Relaxed structures: F-43m BP(110) on Pnma LaInO3(100)

3 cells of BP(110) on 1 of LaInO3(100), with [1-1-2] along [001]; the film is strained by +4.9% and +3.2% in the plane and −1.0% along its normal. The learned potential PET-MAD placed the film on the substrate, for up to three pairs of terminations. DFT then relaxed up to 6 Å on each side of the interface, with the rest of the substrate held and the rest of the film rigid, and the same atoms of each slab alone.

The interface (42 B, 14 In, 14 La, 42 O and 42 P atoms), relaxed in r2SCAN+rVV10:
154
Lattice="5.7234 0 0 0 8.2268 0 0 0 56" pbc="T T F"
O 3.78 0.142 7.118
O 3.778 3.973 7.117
O 0.653 2.057 7.711
La 3.011 6.172 7.777
In 5.638 0.11 8.059
In 5.637 4.004 8.059
La 2.931 2.059 8.182
O 5.314 6.168 8.152
O 1.694 4.598 9.125
O 1.693 7.744 9.125
O 4.659 0.428 9.912
O 4.656 3.676 9.908
O 2.215 2.056 10.644
La 0.122 6.171 10.605
In 2.838 0.021 10.943
In 2.838 4.093 10.944
O 3.464 6.17 11.114
La 5.637 2.055 11.319
O 1.121 4.61 12.144
O 1.121 7.731 12.144
O 3.982 0.496 12.756
O 3.982 3.617 12.756
La 2.772 6.17 13.617
O 0.654 2.057 13.665
In 0 0 13.935
In 0 4.113 13.935
O 5.069 6.17 14.206
La 2.951 2.057 14.254
O 1.741 4.61 15.114
O 1.741 7.731 15.114
O 4.603 0.496 15.726
O 4.603 3.617 15.726
O 2.208 2.057 16.635
La 0.089 6.17 16.587
In 2.862 0 16.906
In 2.862 4.113 16.906
La 5.634 2.057 17.224
O 3.516 6.17 17.176
O 1.121 4.61 18.085
O 1.121 7.731 18.085
O 3.982 0.496 18.697
O 3.982 3.617 18.697
O 0.654 2.057 19.605
La 2.772 6.17 19.558
In 0 0 19.876
In 0 4.113 19.876
O 5.069 6.17 20.146
La 2.951 2.057 20.194
O 1.741 4.61 21.055
O 1.741 7.731 21.055
O 4.619 0.54 21.592
O 4.601 3.604 21.646
O 2.289 2.027 22.687
La 0.091 6.206 22.727
In 2.935 8.186 22.745
In 2.873 4.116 22.771
O 3.462 6.144 22.992
La 5.655 2.084 23.127
O 1.139 4.426 23.974
O 1.468 7.903 24.304
O 4.279 0.491 24.354
O 3.937 3.664 24.627
O 5.217 6.19 25.223
La 2.911 6.154 25.43
La 2.743 1.86 25.516
O 0.419 2.072 25.664
In 5.685 4.188 25.797
In 5.658 8.139 25.987
O 3.624 8.012 26.894
O 1.696 4.8 26.982
B 3.086 0.007 28.215
B 1.175 5.332 28.206
P 1.177 7.465 28.227
P 4.979 4.687 28.323
P 3.088 2.029 28.401
B 4.796 2.811 28.699
P 4.019 7.48 29.808
B 0.194 8.146 29.816
P 0.267 1.944 29.856
B 2.087 2.744 29.916
P 2.107 4.757 29.861
B 3.967 5.462 29.864
B 4.944 2.71 31.439
P 4.97 4.755 31.428
B 1.139 5.452 31.432
P 1.158 7.484 31.418
B 3.054 8.184 31.409
P 3.059 2.009 31.456
P 0.205 2.003 33.019
B 2.098 2.704 33.035
P 2.103 4.752 33.02
B 4.003 5.447 33.019
P 4.012 7.495 33.009
B 0.191 8.183 33.01
P 3.061 2.008 34.609
B 4.957 2.705 34.609
P 4.969 4.751 34.609
B 1.141 5.447 34.609
P 1.153 7.493 34.609
B 3.049 8.189 34.609
P 0.199 2.008 36.193
B 2.095 2.705 36.193
P 2.107 4.751 36.193
B 4.003 5.447 36.193
P 4.015 7.493 36.193
B 0.187 8.189 36.193
P 3.061 2.008 37.777
B 4.957 2.705 37.778
P 4.969 4.751 37.777
B 1.141 5.447 37.778
P 1.153 7.493 37.777
B 3.049 8.189 37.778
P 0.199 2.008 39.361
B 2.095 2.705 39.362
P 2.107 4.751 39.361
B 4.003 5.447 39.362
P 4.015 7.493 39.361
B 0.187 8.189 39.362
P 3.061 2.008 40.945
B 4.957 2.705 40.946
P 4.969 4.751 40.945
B 1.141 5.447 40.946
P 1.153 7.493 40.945
B 3.049 8.189 40.946
P 0.199 2.008 42.53
B 2.095 2.705 42.53
P 2.107 4.751 42.53
B 4.003 5.447 42.53
P 4.015 7.493 42.53
B 0.187 8.189 42.53
P 3.061 2.008 44.114
B 4.957 2.705 44.114
P 4.969 4.751 44.114
B 1.141 5.447 44.114
P 1.153 7.493 44.114
B 3.049 8.189 44.114
P 0.197 2.011 45.697
B 2.092 2.71 45.699
P 2.104 4.753 45.697
B 3.999 5.452 45.699
P 4.012 7.495 45.697
B 0.184 8.194 45.699
P 3.11 1.973 47.293
B 4.967 2.701 47.295
P 5.018 4.715 47.293
B 1.151 5.443 47.295
P 1.202 7.457 47.293
B 3.059 8.186 47.295
B 0.014 0.083 48.496
B 1.922 2.825 48.496
B 3.83 5.568 48.496
P 0.207 1.993 48.929
P 2.115 4.735 48.929
P 4.023 7.478 48.929

The strained slab of F-43m BP(110) alone (42 B and 42 P atoms), relaxed in r2SCAN+rVV10:
84
Lattice="5.7234 0 0 0 8.2268 0 0 0 34.56" pbc="T T F"
P 3.05 2.001 6.926
P 4.957 4.742 6.926
P 1.141 7.485 6.926
B 2.849 0.096 7.359
B 4.758 2.837 7.361
B 0.942 5.58 7.357
P 0.231 1.979 8.548
P 2.138 4.722 8.545
P 4.046 7.465 8.546
B 2.085 2.71 8.552
B 3.992 5.452 8.552
B 0.178 8.193 8.553
P 3.045 2.018 10.139
B 4.936 2.718 10.142
P 4.952 4.761 10.139
B 1.122 5.458 10.143
P 1.139 7.501 10.14
B 3.03 8.201 10.143
P 0.184 2.017 11.727
B 2.084 2.709 11.731
P 2.093 4.758 11.729
B 3.992 5.453 11.732
P 4.002 7.501 11.729
B 0.177 8.195 11.731
P 3.045 2.017 13.32
B 4.94 2.713 13.32
P 4.952 4.759 13.32
B 1.125 5.455 13.32
P 1.137 7.501 13.32
B 3.032 8.197 13.32
P 0.183 2.017 14.904
B 2.079 2.713 14.905
P 2.091 4.759 14.904
B 3.986 5.455 14.905
P 3.999 7.501 14.904
B 0.171 8.197 14.905
P 3.045 2.017 16.488
B 4.94 2.713 16.489
P 4.952 4.759 16.488
B 1.125 5.455 16.489
P 1.137 7.501 16.488
B 3.032 8.197 16.489
P 0.183 2.017 18.072
B 2.079 2.713 18.073
P 2.091 4.759 18.072
B 3.986 5.455 18.073
P 3.999 7.501 18.072
B 0.171 8.197 18.073
P 3.045 2.017 19.657
B 4.94 2.713 19.657
P 4.952 4.759 19.657
B 1.125 5.455 19.657
P 1.137 7.501 19.657
B 3.032 8.197 19.657
P 0.183 2.017 21.241
B 2.079 2.713 21.241
P 2.091 4.759 21.241
B 3.986 5.455 21.241
P 3.999 7.501 21.241
B 0.171 8.197 21.241
P 3.045 2.017 22.825
B 4.94 2.713 22.825
P 4.952 4.759 22.825
B 1.125 5.455 22.825
P 1.137 7.501 22.825
B 3.032 8.197 22.825
P 0.18 2.019 24.408
B 2.075 2.718 24.41
P 2.088 4.761 24.408
B 3.983 5.46 24.41
P 3.996 7.503 24.408
B 0.167 8.202 24.41
P 3.093 1.981 26.004
B 4.95 2.709 26.006
P 5.001 4.723 26.004
B 1.135 5.451 26.006
P 1.185 7.465 26.004
B 3.043 8.194 26.006
B 5.721 0.091 27.207
B 1.906 2.833 27.207
B 3.813 5.576 27.207
P 0.191 2.001 27.64
P 2.099 4.744 27.64
P 4.006 7.486 27.64
